Relaxed structures: F-43m AlSb(110) on Pnma LaYO3(001)

2 cells of AlSb(110) on 1 of LaYO3(001), with [001] along [100]; the film is strained by −1.5% and −2.7% in the plane and +1.3% along its normal. The learned potential PET-MAD placed the film on the substrate, for up to three pairs of terminations. DFT then relaxed up to 6 Å on each side of the interface, with the rest of the substrate held and the rest of the film rigid, and the same atoms of each slab alone.

The strained slab of F-43m AlSb(110) alone (22 Al and 22 Sb atoms), relaxed in r2SCAN+rVV10:
44
Lattice="6.0746 0 0 0 8.4871 0 0 0 35.84" pbc="T T F"
Sb 0.545 2.107 6.588
Sb 0.545 6.351 6.588
Al 5.332 4.229 7.418
Al 5.332 8.473 7.418
Al 1.766 2.107 8.977
Al 1.766 6.35 8.976
Sb 3.341 4.228 9.13
Sb 3.341 8.472 9.13
Sb 0.35 2.104 11.262
Al 4.855 4.225 11.321
Sb 0.35 6.347 11.262
Al 4.855 8.469 11.321
Al 1.802 2.099 13.501
Sb 3.358 4.22 13.501
Al 1.802 6.343 13.501
Sb 3.358 8.464 13.501
Sb 0.321 2.098 15.71
Al 4.839 4.221 15.71
Sb 0.321 6.342 15.71
Al 4.839 8.464 15.71
Al 1.802 2.099 17.919
Sb 3.358 4.22 17.919
Al 1.802 6.343 17.919
Sb 3.358 8.464 17.919
Sb 0.321 2.098 20.128
Al 4.839 4.221 20.128
Sb 0.321 6.342 20.128
Al 4.839 8.464 20.128
Al 1.802 2.099 22.337
Sb 3.358 4.22 22.337
Al 1.802 6.343 22.337
Sb 3.358 8.464 22.337
Al 4.861 4.228 24.517
Al 4.861 8.472 24.517
Sb 0.353 2.107 24.571
Sb 0.353 6.35 24.571
Sb 3.346 4.234 26.696
Sb 3.346 8.478 26.696
Al 1.77 2.113 26.86
Al 1.77 6.356 26.86
Al 5.342 4.233 28.395
Al 5.342 8.476 28.395
Sb 0.537 2.11 29.233
Sb 0.537 6.354 29.233
